Relaxed structures from a DFT study of these cases:
- a single Cu adatom on β-Si3N4(10-10) with 4.5 NH2 and 4.5 NH per nm²
- a 2-atom Cu cluster on β-Si3N4(10-10) with 4.5 NH2 and 4.5 NH per nm²
- a 3-atom Cu cluster on β-Si3N4(10-10) with 4.5 NH2 and 4.5 NH per nm²
- a 4-atom Cu cluster on β-Si3N4(10-10) with 4.5 NH2 and 4.5 NH per nm²
- a 5-atom Cu cluster on β-Si3N4(10-10) with 4.5 NH2 and 4.5 NH per nm²
- a 6-atom Cu cluster on β-Si3N4(10-10) with 4.5 NH2 and 4.5 NH per nm²

They can include metastable forms and reference structures, such as a clean host or a free molecule. Learned potentials proposed many of the starting structures, and made any amorphous part.

A slab (Cu5H30N54Si36, net moment 1 μB), relaxed in r2SCAN+rVV10 with the first 48 atoms held:
125
Lattice="11.5584 0 0 -1.5723 11.451 0 0 0 27.6" pbc="T T F"
H 10.956 0.417 2
H 8.768 2.326 2
H 6.58 4.234 2
H 4.391 6.142 2
H 2.203 8.051 2
H 0.014 9.96 2
H 4.838 0.961 3.159
H 2.649 2.87 3.159
H 0.461 4.778 3.159
H 9.831 6.686 3.159
H 7.642 8.595 3.159
H 5.454 10.504 3.159
Si 10.872 0.317 3.477
Si 8.683 2.225 3.477
Si 6.495 4.134 3.477
Si 4.306 6.042 3.477
Si 2.118 7.951 3.477
Si -0.071 9.859 3.477
N 5.232 0.477 3.956
N 9.247 0.663 3.975
N 3.044 2.386 3.956
N 7.058 2.571 3.975
N 0.855 4.294 3.956
N 4.87 4.48 3.975
N 10.225 6.203 3.956
N 2.681 6.388 3.975
N 8.037 8.111 3.956
N 0.493 8.297 3.975
N 5.848 10.02 3.956
N 9.863 10.205 3.975
N 0.355 1.511 4.179
N 9.725 3.42 4.179
N 7.536 5.328 4.179
N 5.348 7.237 4.179
N 3.159 9.145 4.179
N 0.971 11.054 4.179
Si 1.998 1.186 4.629
Si -0.19 3.095 4.629
Si 9.18 5.004 4.629
Si 6.991 6.912 4.629
Si 4.803 8.82 4.629
Si 2.614 10.729 4.629
Si 6.138 1.516 4.997
Si 3.95 3.425 4.997
Si 1.761 5.333 4.997
Si -0.427 7.242 4.997
Si 8.943 9.15 4.997
Si 6.754 11.059 4.997
N 7.254 0.59 5.947
N 5.065 2.506 5.947
N 0.687 6.325 5.945
N 10.057 8.234 5.944
N 7.869 10.14 5.947
N 2.882 4.42 5.951
N 2.103 1.273 6.352
N -0.075 3.183 6.354
N 9.312 5.102 6.355
N 7.111 7.009 6.362
N 4.92 8.921 6.362
N 2.724 10.827 6.352
Si 3.246 0.381 7.304
Si 1.06 2.281 7.308
Si 10.432 4.183 7.309
Si 8.245 6.092 7.304
Si 6.057 8.018 7.312
Si 3.857 9.927 7.307
Si 7.382 0.735 7.673
Si 5.191 2.641 7.677
Si 3.01 4.55 7.683
Si 0.816 6.453 7.667
Si 10.18 8.367 7.666
Si 8.006 10.293 7.67
N 9.028 0.419 8.146
N 6.833 2.313 8.128
N 2.463 6.146 8.136
N 0.259 8.028 8.144
N 9.649 9.954 8.131
N 4.663 4.24 8.151
N 4.148 1.442 8.282
N 1.963 3.352 8.28
N -0.222 5.252 8.308
N 9.15 7.156 8.302
N 6.98 9.075 8.279
N 4.771 10.98 8.29
N 0.159 1.252 8.382
N 9.535 3.16 8.381
N 7.352 5.043 8.357
N 5.155 6.989 8.405
N 2.944 8.896 8.371
N 0.771 10.788 8.367
Si 7.899 3.464 8.834
Si 5.736 5.413 8.821
Si 3.513 7.327 8.816
Si 1.304 9.218 8.821
Si -0.855 11.138 8.819
Si 10.087 1.587 8.855
H 9.489 6.716 9.147
H 0.077 4.855 9.193
H 3.982 1.423 9.292
H 1.995 3.179 9.289
H 7.018 8.876 9.267
H 4.492 11.059 9.259
N 7.779 3.2 10.523
N 1.167 8.997 10.535
N 10.062 1.347 10.568
N 5.768 5.295 10.595
N 3.358 7.186 10.578
N -0.961 11.029 10.579
H 2.565 7.802 10.83
H 6.706 5.086 10.921
H 0.453 8.394 10.915
H -0.815 10.093 10.934
H 9.669 11.371 10.866
H 9.144 1.46 10.978
H 6.922 2.857 10.952
H 10.725 1.928 11.078
H 5.414 6.1 11.093
H 4.152 7.585 11.073
H 8.435 3.572 11.192
Cu 4.539 3.814 11.189
Cu 2.72 5.355 11.151
H 1.397 9.763 11.162
Cu 1.951 0.837 11.299
Cu 2.353 3.125 11.641
Cu 4.108 1.572 11.717

A slab (Cu5H30N54Si36, net moment 1 μB), relaxed in r2SCAN+rVV10 with the first 48 atoms held:
125
Lattice="11.5584 0 0 -1.5723 11.451 0 0 0 27.6" pbc="T T F"
H 10.956 0.417 2
H 8.768 2.326 2
H 6.58 4.234 2
H 4.391 6.142 2
H 2.203 8.051 2
H 0.014 9.96 2
H 4.838 0.961 3.159
H 2.649 2.87 3.159
H 0.461 4.778 3.159
H 9.831 6.686 3.159
H 7.642 8.595 3.159
H 5.454 10.504 3.159
Si 10.872 0.317 3.477
Si 8.683 2.225 3.477
Si 6.495 4.134 3.477
Si 4.306 6.042 3.477
Si 2.118 7.951 3.477
Si -0.071 9.859 3.477
N 5.232 0.477 3.956
N 9.247 0.663 3.975
N 3.044 2.386 3.956
N 7.058 2.571 3.975
N 0.855 4.294 3.956
N 4.87 4.48 3.975
N 10.225 6.203 3.956
N 2.681 6.388 3.975
N 8.037 8.111 3.956
N 0.493 8.297 3.975
N 5.848 10.02 3.956
N 9.863 10.205 3.975
N 0.355 1.511 4.179
N 9.725 3.42 4.179
N 7.536 5.328 4.179
N 5.348 7.237 4.179
N 3.159 9.145 4.179
N 0.971 11.054 4.179
Si 1.998 1.186 4.629
Si -0.19 3.095 4.629
Si 9.18 5.004 4.629
Si 6.991 6.912 4.629
Si 4.803 8.82 4.629
Si 2.614 10.729 4.629
Si 6.138 1.516 4.997
Si 3.95 3.425 4.997
Si 1.761 5.333 4.997
Si -0.427 7.242 4.997
Si 8.943 9.15 4.997
Si 6.754 11.059 4.997
N 7.255 0.595 5.946
N 2.878 4.415 5.948
N 0.684 6.322 5.946
N 10.059 8.234 5.947
N 7.87 10.136 5.945
N 5.071 2.512 5.951
N 2.1 1.271 6.354
N -0.072 3.186 6.355
N 9.297 5.097 6.361
N 7.115 7.016 6.361
N 4.92 8.94 6.352
N 2.717 10.822 6.352
Si 3.241 0.375 7.307
Si 1.059 2.28 7.309
Si 10.43 4.183 7.306
Si 8.247 6.11 7.312
Si 6.044 8.023 7.299
Si 3.855 9.928 7.31
Si 7.378 0.734 7.669
Si 5.193 2.643 7.684
Si 3.005 4.544 7.677
Si 0.814 6.453 7.671
Si 10.198 8.377 7.672
Si 8.005 10.279 7.668
N 9.02 0.405 8.134
N 6.849 2.326 8.138
N 2.453 6.123 8.139
N 0.278 8.034 8.146
N 9.651 9.961 8.133
N 4.658 4.239 8.154
N 4.151 1.441 8.275
N 1.963 3.345 8.291
N -0.229 5.249 8.307
N 5.121 6.993 8.343
N 9.165 7.165 8.294
N 6.968 9.072 8.275
N 4.763 10.99 8.295
N 0.152 1.257 8.385
N 9.531 3.143 8.37
N 7.343 5.075 8.397
N 2.953 8.897 8.379
N 0.771 10.793 8.382
Si 10.077 1.566 8.833
Si 7.908 3.5 8.82
Si 5.705 5.439 8.807
Si 3.484 7.323 8.822
Si 1.315 9.226 8.85
Si -0.856 11.143 8.834
H 0.081 4.835 9.177
H 9.407 6.804 9.205
H 4.442 11.12 9.249
H 4.064 1.36 9.292
H 2.081 3.084 9.273
H 6.832 9.013 9.273
N 9.971 1.307 10.533
N 3.35 7.119 10.532
N 7.867 3.331 10.59
N 5.612 5.417 10.582
N 1.078 9.12 10.557
N -0.927 11.028 10.59
H 4.909 6.127 10.842
H 2.815 6.355 10.929
H -0.56 10.122 10.894
H 9.686 11.191 10.928
H 9.106 1.026 10.972
H 8.785 3.096 10.954
H 6.482 5.713 11.015
H 1.202 8.207 10.969
Cu 6.33 2.069 11.107
H 7.523 4.134 11.098
H 1.567 9.82 11.113
H 10.607 1.765 11.175
Cu 4.684 3.768 11.244
H 3.44 7.898 11.165
Cu 1.89 0.942 11.282
Cu 4.148 1.511 11.61
Cu 2.464 3.139 11.733

A slab (Cu5H30N54Si36, net moment 1 μB), relaxed in r2SCAN+rVV10 with the first 48 atoms held:
125
Lattice="11.5584 0 0 -1.5723 11.451 0 0 0 27.6" pbc="T T F"
H 10.956 0.417 2
H 8.768 2.326 2
H 6.58 4.234 2
H 4.391 6.142 2
H 2.203 8.051 2
H 0.014 9.96 2
H 4.838 0.961 3.159
H 2.649 2.87 3.159
H 0.461 4.778 3.159
H 9.831 6.686 3.159
H 7.642 8.595 3.159
H 5.454 10.504 3.159
Si 10.872 0.317 3.477
Si 8.683 2.225 3.477
Si 6.495 4.134 3.477
Si 4.306 6.042 3.477
Si 2.118 7.951 3.477
Si -0.071 9.859 3.477
N 5.232 0.477 3.956
N 9.247 0.663 3.975
N 3.044 2.386 3.956
N 7.058 2.571 3.975
N 0.855 4.294 3.956
N 4.87 4.48 3.975
N 10.225 6.203 3.956
N 2.681 6.388 3.975
N 8.037 8.111 3.956
N 0.493 8.297 3.975
N 5.848 10.02 3.956
N 9.863 10.205 3.975
N 0.355 1.511 4.179
N 9.725 3.42 4.179
N 7.536 5.328 4.179
N 5.348 7.237 4.179
N 3.159 9.145 4.179
N 0.971 11.054 4.179
Si 1.998 1.186 4.629
Si -0.19 3.095 4.629
Si 9.18 5.004 4.629
Si 6.991 6.912 4.629
Si 4.803 8.82 4.629
Si 2.614 10.729 4.629
Si 6.138 1.516 4.997
Si 3.95 3.425 4.997
Si 1.761 5.333 4.997
Si -0.427 7.242 4.997
Si 8.943 9.15 4.997
Si 6.754 11.059 4.997
N 2.873 4.411 5.943
N 0.688 6.327 5.938
N 10.063 8.23 5.936
N 7.864 10.135 5.946
N 7.255 0.603 5.951
N 5.065 2.51 5.952
N 2.118 1.278 6.358
N -0.069 3.194 6.367
N 9.297 5.1 6.361
N 7.083 6.985 6.353
N 4.917 8.907 6.357
N 2.73 10.816 6.361
Si 3.238 0.36 7.313
Si 1.045 2.254 7.31
Si 10.396 4.171 7.309
Si 8.217 6.086 7.308
Si 6.035 7.987 7.315
Si 3.858 9.9 7.312
Si 7.386 0.73 7.682
Si 5.197 2.643 7.681
Si 3.016 4.552 7.661
Si 0.824 6.48 7.654
Si 10.183 8.362 7.66
Si 7.993 10.257 7.674
N 2.449 6.126 8.11
N 0.279 8.052 8.119
N 9.638 9.932 8.124
N 9.026 0.384 8.155
N 6.832 2.309 8.166
N 4.635 4.221 8.158
N 4.135 1.443 8.297
N 1.935 3.361 8.3
N -0.168 5.201 8.345
N 9.169 7.133 8.25
N 6.954 9.049 8.298
N 4.759 10.976 8.299
N 0.153 1.237 8.389
N 9.508 3.134 8.365
N 7.319 5.057 8.375
N 5.135 6.968 8.393
N 2.96 8.863 8.384
N 0.755 10.788 8.382
H 0.544 4.526 8.689
Si 1.332 9.226 8.831
Si 10.066 1.573 8.867
Si 7.891 3.503 8.861
Si 5.697 5.396 8.875
Si 3.501 7.278 8.852
Si -0.894 11.108 8.854
H 4.354 1.101 9.222
H 2.199 2.99 9.204
H 7.15 8.727 9.241
H 5.017 10.602 9.202
H 9.031 7.113 9.274
Cu -0.761 5.75 10.143
N 3.334 6.992 10.529
N -1.117 10.894 10.533
N 9.834 1.5 10.568
N 7.827 3.408 10.616
N 5.671 5.149 10.576
N 1.26 9.132 10.606
H 8.145 2.487 10.927
H 6.88 3.624 10.937
H 2.465 6.649 10.931
H 10.122 10.006 10.918
H 10.071 0.607 10.981
H 4.764 5.299 10.999
H 2.18 8.957 10.997
H 0.874 9.992 10.987
H 10.279 2.247 11.1
H 6.374 5.692 11.08
H 0.732 0.108 11.238
H 3.946 7.399 11.22
Cu 0.041 7.684 11.292
Cu 9.061 4.738 11.427
Cu 9.329 7.101 11.532
Cu -0.476 5.582 12.378

A slab (Cu5H30N54Si36, net moment 1 μB), relaxed in r2SCAN+rVV10 with the first 48 atoms held:
125
Lattice="11.5584 0 0 -1.5723 11.451 0 0 0 27.6" pbc="T T F"
H 10.956 0.417 2
H 8.768 2.326 2
H 6.58 4.234 2
H 4.391 6.142 2
H 2.203 8.051 2
H 0.014 9.96 2
H 4.838 0.961 3.159
H 2.649 2.87 3.159
H 0.461 4.778 3.159
H 9.831 6.686 3.159
H 7.642 8.595 3.159
H 5.454 10.504 3.159
Si 10.872 0.317 3.477
Si 8.683 2.225 3.477
Si 6.495 4.134 3.477
Si 4.306 6.042 3.477
Si 2.118 7.951 3.477
Si -0.071 9.859 3.477
N 5.232 0.477 3.956
N 9.247 0.663 3.975
N 3.044 2.386 3.956
N 7.058 2.571 3.975
N 0.855 4.294 3.956
N 4.87 4.48 3.975
N 10.225 6.203 3.956
N 2.681 6.388 3.975
N 8.037 8.111 3.956
N 0.493 8.297 3.975
N 5.848 10.02 3.956
N 9.863 10.205 3.975
N 0.355 1.511 4.179
N 9.725 3.42 4.179
N 7.536 5.328 4.179
N 5.348 7.237 4.179
N 3.159 9.145 4.179
N 0.971 11.054 4.179
Si 1.998 1.186 4.629
Si -0.19 3.095 4.629
Si 9.18 5.004 4.629
Si 6.991 6.912 4.629
Si 4.803 8.82 4.629
Si 2.614 10.729 4.629
Si 6.138 1.516 4.997
Si 3.95 3.425 4.997
Si 1.761 5.333 4.997
Si -0.427 7.242 4.997
Si 8.943 9.15 4.997
Si 6.754 11.059 4.997
N 5.067 2.5 5.947
N 2.871 4.408 5.946
N 0.689 6.324 5.94
N 10.062 8.228 5.941
N 7.873 10.139 5.945
N 7.26 0.596 5.952
N 2.092 1.277 6.355
N -0.101 3.17 6.352
N 9.297 5.121 6.363
N 7.106 7.026 6.363
N 4.909 8.928 6.356
N 2.714 10.833 6.359
Si 3.222 0.373 7.311
Si 1.034 2.269 7.31
Si 10.412 4.178 7.306
Si 8.21 6.073 7.31
Si 6.018 7.997 7.306
Si 3.84 9.913 7.308
Si 7.376 0.738 7.683
Si 5.183 2.639 7.677
Si 2.982 4.537 7.678
Si 0.819 6.453 7.666
Si 10.2 8.369 7.659
Si 7.995 10.287 7.665
N 4.621 4.214 8.136
N 2.446 6.123 8.147
N 0.28 8.049 8.112
N 9.631 9.931 8.12
N 9.018 0.399 8.168
N 6.819 2.309 8.161
N 4.151 1.418 8.301
N 1.941 3.332 8.286
N -0.251 5.268 8.268
N 6.971 9.046 8.306
N 4.78 10.954 8.3
N 0.14 1.231 8.382
N 9.499 3.148 8.354
N 7.301 5.056 8.362
N 5.134 6.971 8.38
N 9.072 7.206 8.353
N 2.942 8.87 8.36
N 0.744 10.797 8.386
H 8.309 7.811 8.712
Si 10.077 1.601 8.85
Si 1.321 9.234 8.831
Si -0.897 11.111 8.845
Si 7.878 3.49 8.868
Si 5.673 5.379 8.856
Si 3.499 7.296 8.851
H 3.758 1.612 9.213
H 6.498 9.313 9.161
H 4.364 11.158 9.2
H 1.713 3.378 9.285
H -0.134 5.003 9.255
Cu 9.847 6.618 10.084
N 5.571 5.074 10.537
N -1.146 10.908 10.537
N 10.055 1.555 10.604
N 7.87 3.261 10.57
N 3.347 7.188 10.562
N 1.274 9.112 10.602
H 10.42 0.666 10.945
H 4.662 4.861 10.936
H 2.797 6.408 10.936
H 2.159 8.692 10.92
H -1.269 9.964 10.893
H 9.116 1.749 10.959
H 6.963 3.453 10.981
H 8.571 3.831 11.05
H 4.188 7.29 11.111
Cu 0.024 7.664 11.15
H 1.116 10.002 11.058
H 0.924 0.038 11.199
Cu -0.398 3.094 11.197
H 6.138 5.603 11.187
Cu -0.408 5.401 11.546
Cu 1.597 4.212 11.584

A slab (Cu5H30N54Si36, net moment 1 μB), relaxed in PBEsol with the first 48 atoms held:
125
Lattice="11.5584 0 0 -1.5723 11.451 0 0 0 27.6" pbc="T T F"
H 10.956 0.417 2
H 8.768 2.326 2
H 6.58 4.234 2
H 4.391 6.142 2
H 2.203 8.051 2
H 0.014 9.96 2
H 4.838 0.961 3.159
H 2.649 2.87 3.159
H 0.461 4.778 3.159
H 9.831 6.686 3.159
H 7.642 8.595 3.159
H 5.454 10.504 3.159
Si 10.872 0.317 3.477
Si 8.683 2.225 3.477
Si 6.495 4.134 3.477
Si 4.306 6.042 3.477
Si 2.118 7.951 3.477
Si -0.071 9.859 3.477
N 5.232 0.477 3.956
N 9.247 0.663 3.975
N 3.044 2.386 3.956
N 7.058 2.571 3.975
N 0.855 4.294 3.956
N 4.87 4.48 3.975
N 10.225 6.203 3.956
N 2.681 6.388 3.975
N 8.037 8.111 3.956
N 0.493 8.297 3.975
N 5.848 10.02 3.956
N 9.863 10.205 3.975
N 0.355 1.511 4.179
N 9.725 3.42 4.179
N 7.536 5.328 4.179
N 5.348 7.237 4.179
N 3.159 9.145 4.179
N 0.971 11.054 4.179
Si 1.998 1.186 4.629
Si -0.19 3.095 4.629
Si 9.18 5.004 4.629
Si 6.991 6.912 4.629
Si 4.803 8.82 4.629
Si 2.614 10.729 4.629
Si 6.138 1.516 4.997
Si 3.95 3.425 4.997
Si 1.761 5.333 4.997
Si -0.427 7.242 4.997
Si 8.943 9.15 4.997
Si 6.754 11.059 4.997
N 10.061 8.239 5.95
N 7.253 0.59 5.954
N 5.064 2.505 5.955
N 2.882 4.42 5.959
N 0.689 6.329 5.951
N 7.87 10.143 5.955
N 2.112 1.28 6.356
N -0.067 3.189 6.359
N 9.319 5.108 6.361
N 7.114 7.009 6.369
N 4.928 8.922 6.368
N 2.733 10.831 6.356
Si 3.259 0.392 7.315
Si 1.072 2.291 7.319
Si 10.443 4.193 7.321
Si 8.255 6.102 7.319
Si 6.066 8.024 7.327
Si 3.868 9.934 7.319
Si 7.392 0.744 7.684
Si 5.199 2.649 7.689
Si 3.018 4.558 7.695
Si 0.824 6.462 7.677
Si 10.185 8.375 7.678
Si 8.015 10.301 7.683
N 6.846 2.326 8.139
N 2.473 6.157 8.145
N 9.039 0.43 8.163
N 4.675 4.253 8.16
N 0.267 8.038 8.162
N 9.658 9.964 8.151
N 4.155 1.452 8.306
N 1.963 3.365 8.306
N -0.22 5.265 8.339
N 9.165 7.157 8.336
N 6.998 9.074 8.303
N 4.785 10.985 8.306
N 0.172 1.263 8.403
N 9.549 3.175 8.41
N 7.368 5.055 8.389
N 5.169 7.001 8.442
N 2.959 8.908 8.403
N 0.785 10.799 8.388
Si 3.521 7.333 8.85
Si 1.315 9.228 8.846
Si -0.841 11.148 8.847
Si 10.1 1.598 8.881
Si 7.91 3.471 8.866
Si 5.746 5.418 8.852
H 9.627 6.628 9.081
H 0.151 4.816 9.183
H 4 1.421 9.332
H 2.023 3.171 9.325
H 7.145 8.779 9.267
H 4.559 11.008 9.301
N 10.085 1.363 10.604
N 7.78 3.179 10.558
N 5.776 5.285 10.632
N 3.33 7.187 10.615
N 1.188 9.008 10.573
N -0.959 11.056 10.614
H 2.521 7.829 10.839
H 6.732 5.074 10.946
H 0.428 8.436 10.939
H 9.658 11.44 10.875
H 9.153 1.526 10.999
H 6.887 2.862 10.967
H -0.843 10.108 10.98
H 10.762 1.964 11.095
H 5.42 6.103 11.129
H 4.123 7.593 11.127
H 8.409 3.596 11.242
Cu 4.569 3.813 11.208
Cu 2.754 5.362 11.159
H 1.39 9.815 11.178
Cu 1.963 0.838 11.309
Cu 2.377 3.131 11.642
Cu 4.126 1.572 11.727

A slab (Cu5H30N54Si36, net moment 1 μB), relaxed in rev-vdW-DF2 with the first 48 atoms held:
125
Lattice="11.5584 0 0 -1.5723 11.451 0 0 0 27.6" pbc="T T F"
H 10.956 0.417 2
H 8.768 2.326 2
H 6.58 4.234 2
H 4.391 6.142 2
H 2.203 8.051 2
H 0.014 9.96 2
H 4.838 0.961 3.159
H 2.649 2.87 3.159
H 0.461 4.778 3.159
H 9.831 6.686 3.159
H 7.642 8.595 3.159
H 5.454 10.504 3.159
Si 10.872 0.317 3.477
Si 8.683 2.225 3.477
Si 6.495 4.134 3.477
Si 4.306 6.042 3.477
Si 2.118 7.951 3.477
Si -0.071 9.859 3.477
N 5.232 0.477 3.956
N 9.247 0.663 3.975
N 3.044 2.386 3.956
N 7.058 2.571 3.975
N 0.855 4.294 3.956
N 4.87 4.48 3.975
N 10.225 6.203 3.956
N 2.681 6.388 3.975
N 8.037 8.111 3.956
N 0.493 8.297 3.975
N 5.848 10.02 3.956
N 9.863 10.205 3.975
N 0.355 1.511 4.179
N 9.725 3.42 4.179
N 7.536 5.328 4.179
N 5.348 7.237 4.179
N 3.159 9.145 4.179
N 0.971 11.054 4.179
Si 1.998 1.186 4.629
Si -0.19 3.095 4.629
Si 9.18 5.004 4.629
Si 6.991 6.912 4.629
Si 4.803 8.82 4.629
Si 2.614 10.729 4.629
Si 6.138 1.516 4.997
Si 3.95 3.425 4.997
Si 1.761 5.333 4.997
Si -0.427 7.242 4.997
Si 8.943 9.15 4.997
Si 6.754 11.059 4.997
N 7.255 0.592 5.958
N 5.066 2.508 5.958
N 2.884 4.422 5.962
N 0.689 6.327 5.956
N 10.058 8.235 5.953
N 7.87 10.142 5.957
N 2.104 1.274 6.362
N -0.075 3.183 6.364
N 9.312 5.102 6.365
N 7.11 7.009 6.372
N 4.918 8.919 6.372
N 2.724 10.827 6.362
Si 3.255 0.392 7.325
Si 1.069 2.292 7.331
Si 10.441 4.193 7.33
Si 8.253 6.102 7.325
Si 6.064 8.027 7.333
Si 3.865 9.936 7.328
Si 7.395 0.749 7.691
Si 5.204 2.657 7.695
Si 3.023 4.565 7.701
Si 0.83 6.468 7.685
Si 10.193 8.382 7.682
Si 8.019 10.307 7.687
N 6.85 2.333 8.147
N 9.667 9.975 8.145
N 9.045 0.438 8.167
N 4.68 4.261 8.176
N 2.481 6.166 8.156
N 0.276 8.048 8.161
N 4.159 1.455 8.311
N 1.973 3.366 8.31
N -0.213 5.266 8.334
N 9.16 7.17 8.328
N 6.989 9.089 8.305
N 4.782 10.992 8.316
N 0.178 1.274 8.437
N 9.554 3.183 8.436
N 7.372 5.065 8.412
N 2.962 8.918 8.425
N 0.79 10.81 8.419
N 5.174 7.011 8.46
Si 10.1 1.603 8.905
Si 7.912 3.478 8.884
Si 5.749 5.429 8.875
Si 3.526 7.342 8.87
Si 1.317 9.233 8.868
Si -0.842 11.151 8.87
H 0.067 4.88 9.239
H 9.484 6.737 9.192
H 4.006 1.422 9.33
H 1.994 3.199 9.329
H 7.007 8.901 9.305
H 4.517 11.052 9.299
N 10.056 1.344 10.626
N 7.772 3.186 10.576
N 3.349 7.189 10.64
N 1.163 8.987 10.589
N -0.978 11.015 10.638
N 5.771 5.302 10.662
H 2.545 7.813 10.882
H 9.643 11.38 10.911
H 9.12 1.458 11.02
H 6.895 2.846 10.992
H 6.722 5.09 10.984
H 0.423 8.388 10.95
H -0.866 10.059 10.981
H 10.708 1.942 11.151
Cu 2.694 5.361 11.249
H 5.429 6.127 11.155
H 4.144 7.59 11.15
H 1.379 9.759 11.228
H 8.409 3.58 11.265
Cu 4.553 3.813 11.3
Cu 1.953 0.789 11.415
Cu 2.336 3.11 11.745
Cu 4.143 1.536 11.809

A slab (Cu5H30N54Si36, net moment 1 μB), relaxed in PBEsol with the first 48 atoms held:
125
Lattice="11.5584 0 0 -1.5723 11.451 0 0 0 27.6" pbc="T T F"
H 10.956 0.417 2
H 8.768 2.326 2
H 6.58 4.234 2
H 4.391 6.142 2
H 2.203 8.051 2
H 0.014 9.96 2
H 4.838 0.961 3.159
H 2.649 2.87 3.159
H 0.461 4.778 3.159
H 9.831 6.686 3.159
H 7.642 8.595 3.159
H 5.454 10.504 3.159
Si 10.872 0.317 3.477
Si 8.683 2.225 3.477
Si 6.495 4.134 3.477
Si 4.306 6.042 3.477
Si 2.118 7.951 3.477
Si -0.071 9.859 3.477
N 5.232 0.477 3.956
N 9.247 0.663 3.975
N 3.044 2.386 3.956
N 7.058 2.571 3.975
N 0.855 4.294 3.956
N 4.87 4.48 3.975
N 10.225 6.203 3.956
N 2.681 6.388 3.975
N 8.037 8.111 3.956
N 0.493 8.297 3.975
N 5.848 10.02 3.956
N 9.863 10.205 3.975
N 0.355 1.511 4.179
N 9.725 3.42 4.179
N 7.536 5.328 4.179
N 5.348 7.237 4.179
N 3.159 9.145 4.179
N 0.971 11.054 4.179
Si 1.998 1.186 4.629
Si -0.19 3.095 4.629
Si 9.18 5.004 4.629
Si 6.991 6.912 4.629
Si 4.803 8.82 4.629
Si 2.614 10.729 4.629
Si 6.138 1.516 4.997
Si 3.95 3.425 4.997
Si 1.761 5.333 4.997
Si -0.427 7.242 4.997
Si 8.943 9.15 4.997
Si 6.754 11.059 4.997
N 2.877 4.414 5.948
N 0.689 6.328 5.947
N 10.065 8.235 5.942
N 7.259 0.608 5.957
N 5.068 2.514 5.957
N 7.867 10.139 5.954
N 2.126 1.282 6.364
N -0.062 3.199 6.373
N 9.303 5.103 6.364
N 7.088 6.989 6.357
N 4.923 8.91 6.364
N 2.736 10.817 6.369
Si 3.248 0.368 7.326
Si 1.055 2.262 7.321
Si 10.406 4.182 7.321
Si 8.226 6.094 7.316
Si 6.044 7.994 7.327
Si 3.869 9.908 7.327
Si 7.394 0.741 7.693
Si 5.204 2.652 7.691
Si 3.026 4.563 7.669
Si 0.83 6.486 7.67
Si 10.19 8.368 7.671
Si 8 10.265 7.687
N 2.462 6.138 8.117
N 0.289 8.065 8.131
N 9.646 9.941 8.143
N 9.034 0.394 8.176
N 6.84 2.32 8.181
N 4.645 4.231 8.172
N 4.14 1.452 8.324
N 1.939 3.374 8.323
N 9.176 7.14 8.268
N 6.955 9.059 8.325
N 4.765 10.987 8.329
N 0.166 1.247 8.415
N 9.518 3.143 8.381
N 7.329 5.067 8.39
N -0.144 5.193 8.37
N 5.147 6.979 8.418
N 2.978 8.876 8.421
N 0.768 10.799 8.41
H 0.602 4.497 8.669
Si 10.076 1.585 8.896
Si 7.902 3.514 8.886
Si 5.709 5.404 8.902
Si 3.511 7.282 8.885
Si 1.343 9.231 8.86
Si -0.884 11.116 8.88
H 4.462 1.029 9.197
H 2.262 2.956 9.199
H 7.211 8.687 9.247
H 5.121 10.541 9.176
H 9.075 7.076 9.312
Cu -0.709 5.738 10.148
N 9.851 1.535 10.607
N 7.835 3.423 10.647
N 5.692 5.158 10.611
N 3.339 6.957 10.564
N 1.261 9.139 10.643
N -1.117 10.887 10.569
H 2.42 6.66 10.936
H 10.115 9.981 10.938
H 10.161 0.655 11.028
H 8.179 2.495 10.958
H 6.869 3.648 10.956
H 4.778 5.383 11.019
H 2.202 9.079 11.044
H 0.773 9.978 10.992
H 10.279 2.328 11.11
H 6.426 5.701 11.093
H 0.761 0.088 11.288
H 3.889 7.449 11.267
Cu 0.182 7.614 11.324
Cu 9.028 4.802 11.393
Cu 9.399 7.134 11.49
Cu -0.462 5.575 12.39
